Relaxed point defects in ZnBe3Te4 (P3m1)

Each is one defect in a periodic cell, named by the atoms that it adds and removes. Nearby atoms may have rearranged, and its site needn't be the most stable one. Unless it was free, the lattice is the bulk crystal's, which may come from another functional.

One Zn vacancy (Be63Te84Zn20, net moment 0.8 μB), relaxed in r2SCAN+rVV10:
167
Lattice="-10.1252 -3.5075 0 8.1002 -7.015 0 0 0 40.272" pbc="T T T"
Zn -4.048 -4.689 0.032
Zn 0.012 -4.673 0.032
Zn 4.053 -4.677 0.025
Zn -2.032 -1.166 0.032
Zn -2.008 -8.184 0.099
Zn 2.02 -8.199 0.102
Zn -8.108 -4.664 0.102
Te -4.035 -4.739 2.627
Te 4.05 -4.677 2.622
Te 0.046 -4.634 2.627
Te -2.087 -1.15 2.626
Te -1.763 -8.311 2.654
Te 1.786 -8.348 2.657
Te -8.123 -4.389 2.657
Zn 2.037 -5.976 3.605
Zn -1.967 -5.935 3.616
Zn -6.194 -5.792 3.605
Zn 6.183 -5.768 3.604
Zn -4.154 -2.346 3.616
Zn 0.044 -2.245 3.615
Te -0.001 -9.354 5.991
Te -2.019 -5.871 6.229
Te 2.036 -5.893 6.225
Te -6.124 -5.832 6.225
Te 6.11 -5.811 6.225
Te -4.076 -2.332 6.23
Te 0.016 -2.32 6.229
Zn 1.906 -8.263 7.285
Zn -1.898 -8.247 7.287
Zn -4.061 -4.69 7.256
Zn 0.015 -4.678 7.256
Zn 4.049 -4.677 7.269
Zn -8.112 -4.535 7.285
Zn -2.033 -1.153 7.256
Te -2.019 -8.186 9.897
Te 2.014 -8.188 9.895
Te -8.104 -4.665 9.896
Te -4.053 -4.678 9.879
Te 0 -4.673 9.879
Te 4.047 -4.675 9.885
Te -2.031 -1.165 9.879
Be -0.003 -9.352 10.712
Be -6.08 -5.842 10.682
Be -2.025 -5.845 10.681
Be 2.021 -5.846 10.683
Be 6.075 -5.844 10.683
Be -4.056 -2.338 10.68
Be -0.003 -2.333 10.68
Te -6.078 -5.843 13.143
Te -2.028 -5.843 13.142
Te 2.021 -5.844 13.143
Te 6.072 -5.844 13.144
Te -4.053 -2.337 13.142
Te -0.004 -2.336 13.142
Te -0.003 -9.351 13.162
Be -2.03 -8.181 13.959
Be 2.024 -8.181 13.959
Be -8.104 -4.676 13.959
Be -4.053 -4.674 13.954
Be -0.004 -4.674 13.954
Be 4.047 -4.675 13.954
Be -2.029 -1.168 13.954
Te -2.029 -8.181 16.413
Te 2.024 -8.181 16.413
Te -8.103 -4.676 16.413
Te -4.053 -4.674 16.41
Te -0.003 -4.675 16.41
Te 4.047 -4.675 16.41
Te -2.028 -1.167 16.41
Be -0.003 -9.351 17.221
Be -6.078 -5.844 17.221
Be -2.028 -5.843 17.221
Be 2.022 -5.843 17.221
Be 6.072 -5.844 17.221
Be -4.052 -2.336 17.221
Be -0.003 -2.337 17.221
Te -0.002 -9.352 19.677
Te -6.077 -5.844 19.677
Te -2.027 -5.844 19.677
Te 2.023 -5.844 19.677
Te 6.072 -5.844 19.677
Te -4.052 -2.337 19.677
Te -0.003 -2.337 19.677
Be -2.027 -8.183 20.487
Be 2.023 -8.182 20.487
Be -8.102 -4.675 20.487
Be -4.052 -4.675 20.487
Be -0.002 -4.675 20.487
Be 4.048 -4.675 20.487
Be -2.027 -1.168 20.487
Te -2.026 -8.183 22.942
Te 2.024 -8.183 22.942
Te -8.102 -4.676 22.942
Te -4.051 -4.676 22.942
Te -0.001 -4.676 22.942
Te 4.049 -4.676 22.942
Te -2.026 -1.168 22.942
Be -0.001 -9.352 23.753
Be -6.076 -5.845 23.752
Be -2.026 -5.845 23.752
Be 2.024 -5.845 23.752
Be 6.074 -5.845 23.752
Be -4.051 -2.337 23.752
Be -0.001 -2.337 23.752
Te 0 -9.353 26.208
Te -6.075 -5.845 26.208
Te -2.025 -5.846 26.208
Te 2.025 -5.846 26.208
Te 6.075 -5.845 26.208
Te -4.05 -2.338 26.208
Te 0 -2.338 26.208
Be -2.025 -8.184 27.018
Be 2.025 -8.184 27.018
Be -8.1 -4.677 27.018
Be -4.05 -4.676 27.018
Be 0 -4.676 27.018
Be 4.05 -4.676 27.018
Be -2.025 -1.169 27.018
Te -2.025 -8.184 29.474
Te 2.026 -8.184 29.474
Te -8.099 -4.678 29.474
Te -4.049 -4.677 29.473
Te 0.001 -4.677 29.473
Te 4.051 -4.677 29.473
Te -2.024 -1.17 29.473
Be 0.001 -9.354 30.283
Be -6.074 -5.847 30.284
Be -2.024 -5.846 30.284
Be 2.026 -5.846 30.284
Be 6.075 -5.847 30.284
Be -4.049 -2.339 30.284
Be 0 -2.339 30.284
Te 0.001 -9.354 32.737
Te -6.073 -5.848 32.74
Te -2.023 -5.845 32.739
Te 2.027 -5.845 32.74
Te 6.075 -5.847 32.74
Te -4.047 -2.34 32.74
Te 0 -2.34 32.739
Be -2.025 -8.184 33.546
Be 2.028 -8.185 33.546
Be -8.099 -4.679 33.546
Be -4.049 -4.678 33.553
Be 0.002 -4.678 33.553
Be 4.052 -4.678 33.554
Be -2.024 -1.17 33.553
Te -2.023 -8.184 35.999
Te 2.029 -8.186 35.999
Te -8.099 -4.679 35.999
Te -4.048 -4.68 36.01
Te 0.004 -4.677 36.01
Te 4.052 -4.678 36.012
Te -2.025 -1.169 36.01
Be 0.003 -9.355 36.798
Be 2.027 -5.853 36.813
Be -6.078 -5.844 36.813
Be -2.02 -5.849 36.812
Be 6.082 -5.844 36.814
Be -4.052 -2.341 36.812
Be 0.002 -2.335 36.812
Te 0.002 -9.354 39.22
Te -2.016 -5.857 39.255
Te 2.03 -5.872 39.255
Te -6.096 -5.836 39.256
Te 6.098 -5.833 39.256
Te -4.06 -2.341 39.255
Te 0.007 -2.329 39.255
